Relaxed surfaces of Mg2HgZnSe4 (I-42m)

Miller indices refer to the conventional cell with roughly a = 6.0 Å, c = 11.9 Å. A slab's termination, or an adsorbate's site, needn't be the most stable one. Unless it was free, the lattice is the bulk crystal's, which may come from another functional.

A (110) slab (3 Hg, 6 Mg, 12 Se and 3 Zn atoms), relaxed in r2SCAN+rVV10 with the first 8 atoms held:
24
Lattice="7.1927 0 0 -2.293 6.8174 0 0 0 24.9503" pbc="T T F"
Hg 0 0 11.358
Se 2.493 0.961 11.358
Zn 2.45 3.409 11.358
Se 4.784 4.148 11.358
Se 1.261 4.263 13.321
Mg 3.596 0 13.457
Mg -1.147 3.409 13.457
Se 6.004 0.854 13.593
Se 2.374 0.678 7.012
Se 5.014 4.351 7.012
Hg 2.836 3.131 7.646
Zn -2.01 6.614 7.712
Mg 3.541 0 9.187
Se 5.944 0.897 9.153
Mg -1.164 3.462 9.187
Se 1.237 4.281 9.433
Se 2.327 0.773 15.541
Se 4.909 4.365 15.541
Zn 7.168 0.018 15.634
Hg 2.344 3.485 15.656
Mg -0.816 3.192 17.228
Mg 1.614 6.573 17.228
Se 6.144 0.754 17.709
Se 1.347 4.201 17.981

A (102) slab (5 Hg, 10 Mg, 20 Se and 5 Zn atoms), relaxed in r2SCAN+rVV10:
40
Lattice="5.9365 0 0 0 16.656 0 0 0 22.7867" pbc="T T F"
Se 1.393 6.353 6.949
Se 1.581 2.183 7.016
Se 1.636 14.492 7.11
Se 1.445 10.321 7.164
Hg 0.371 0.015 7.714
Mg 0.275 4.219 7.652
Zn 0.323 8.324 7.74
Mg 0.286 12.467 7.705
Mg 2.877 2.069 9.211
Hg 2.716 6.223 9.212
Zn 2.836 14.536 9.214
Se 4.44 8.316 9.292
Mg 2.883 10.35 9.261
Se 4.253 12.52 9.262
Se 4.245 16.557 9.346
Se 4.407 4.115 9.392
Se 1.308 2.087 11.282
Se 1.517 14.593 11.316
Zn 5.819 4.096 11.393
Mg 5.824 8.255 11.431
Hg 5.87 12.424 11.393
Mg 5.824 16.594 11.355
Se 1.308 6.106 11.505
Se 1.517 10.256 11.47
Se 4.407 4.078 13.395
Se 4.245 8.292 13.441
Se 4.253 12.329 13.525
Mg 2.883 14.498 13.526
Se 4.44 16.532 13.494
Hg 2.716 1.969 13.575
Mg 2.877 6.124 13.576
Zn 2.836 10.312 13.573
Zn 0.323 16.525 15.046
Mg 0.275 3.973 15.135
Hg 0.371 8.178 15.073
Mg 0.286 12.381 15.081
Se 1.445 14.527 15.622
Se 1.636 10.357 15.676
Se 1.393 1.84 15.838
Se 1.581 6.01 15.77

A (001) slab (6 Hg, 12 Mg, 24 Se and 6 Zn atoms), relaxed in r2SCAN+rVV10 with the first 28 atoms held:
48
Lattice="8.3954 0 0 0 8.3954 0 0 0 31.8421" pbc="T T F"
Se 1.963 0 11.537
Se 6.433 0 11.537
Se 2.235 4.198 11.537
Se 6.161 4.198 11.537
Zn 0 0 13.001
Hg 4.198 0 13.001
Hg 0 4.198 13.001
Zn 4.198 4.198 13.001
Se 0 1.963 14.464
Se 4.198 2.235 14.464
Se 4.198 6.161 14.464
Se 0 6.433 14.464
Mg 2.099 2.099 15.921
Mg 6.297 2.099 15.921
Mg 2.099 6.297 15.921
Mg 6.297 6.297 15.921
Se 2.235 0 17.378
Se 6.161 0 17.378
Se 1.963 4.198 17.378
Se 6.433 4.198 17.378
Hg 0 0 18.841
Zn 4.198 0 18.841
Zn 0 4.198 18.841
Hg 4.198 4.198 18.841
Se 4.198 1.963 20.305
Se 0 2.235 20.305
Se 0 6.161 20.305
Se 4.198 6.433 20.305
Hg 0 0 8.404
Zn 4.198 0 8.532
Se 0 2.43 8.543
Se 0 5.965 8.543
Se 4.198 2.233 8.554
Se 4.198 6.162 8.554
Mg 2.088 2.155 10.061
Mg 6.307 2.155 10.061
Mg 2.088 6.24 10.061
Mg 6.307 6.24 10.061
Mg 2.008 2.076 21.789
Mg 6.387 2.076 21.789
Mg 2.008 6.32 21.789
Mg 6.387 6.32 21.789
Se 1.209 0 23.217
Se 7.186 0 23.217
Se 1.965 4.198 23.288
Zn 4.198 4.198 23.303
Se 6.431 4.198 23.288
Hg 0 4.198 26.415

A (114) slab (10 Hg, 20 Mg, 40 Se and 10 Zn atoms), relaxed in r2SCAN+rVV10 with the first 32 atoms held:
80
Lattice="11.0552 0 0 -4.6797 15.5333 0 0 0 25.1826" pbc="T T F"
Se 5.502 2.279 10.675
Se -2.366 10.046 10.675
Zn 7.765 1.35 10.756
Hg 9.359 5.234 10.756
Se 6.889 6.248 10.831
Zn -0.102 9.117 10.756
Hg 1.492 13 10.756
Se -0.979 14.014 10.831
Mg 0.644 2.004 11.955
Se 9.284 2.849 11.957
Mg 2.238 5.888 11.955
Se -0.074 6.984 11.957
Mg 3.832 9.771 11.955
Se 1.417 10.615 11.957
Mg 5.426 13.654 11.955
Se 3.114 14.75 11.957
Se 3.908 7.471 13.073
Se -3.96 15.238 13.073
Hg 4.578 2.659 13.153
Se 2.107 3.673 13.228
Zn 6.172 6.542 13.153
Hg 7.765 10.425 13.153
Se 5.295 11.439 13.228
Zn -1.696 14.309 13.153
Se 4.502 0.274 14.355
Mg 8.511 3.313 14.352
Se 6.2 4.409 14.355
Mg -0.95 7.196 14.352
Se 7.69 8.04 14.355
Mg 0.644 11.08 14.352
Se -1.668 12.175 14.355
Mg 2.238 14.963 14.352
Se 4.537 0.453 7.085
Se 6.158 4.412 7.114
Se 7.725 8.22 7.085
Se -1.71 12.178 7.114
Mg 8.19 5.816 7.448
Mg 0.322 13.583 7.448
Mg 6.458 2.003 7.534
Mg -1.409 9.77 7.534
Se -0.935 4.415 8.286
Se 2.253 12.181 8.286
Se 8.227 0.469 8.463
Se 0.36 8.236 8.463
Hg 10.507 1.317 8.755
Hg 2.64 9.084 8.755
Zn 1.313 4.55 8.929
Zn 4.501 12.316 8.929
Mg 3.846 0.676 9.486
Mg 5.34 4.627 9.501
Mg 7.033 8.443 9.486
Mg -2.528 12.393 9.501
Se 1.668 2.134 9.574
Se 3.101 5.867 9.558
Se 4.856 9.9 9.574
Se 6.289 13.634 9.558
Se -0.758 4.846 15.379
Se 2.43 12.613 15.379
Se 8.536 1.035 15.542
Se 0.669 8.802 15.542
Zn 1.699 3.86 15.635
Zn 4.887 11.626 15.635
Hg 3.497 7.671 15.738
Hg -4.37 15.437 15.738
Mg 3.574 0.831 16.817
Mg 5.152 4.684 16.819
Mg 6.762 8.598 16.817
Mg -2.716 12.451 16.819
Zn 6.9 1.715 16.921
Zn -0.968 9.481 16.921
Se 1.308 1.92 16.972
Se 2.782 5.525 16.958
Hg 8.578 5.555 17.005
Se 4.496 9.686 16.972
Hg 0.71 13.322 17.005
Se 5.97 13.292 16.958
Se 5.172 2.426 18.119
Se -2.695 10.192 18.119
Se 6.623 6.367 18.192
Se -1.245 14.134 18.192
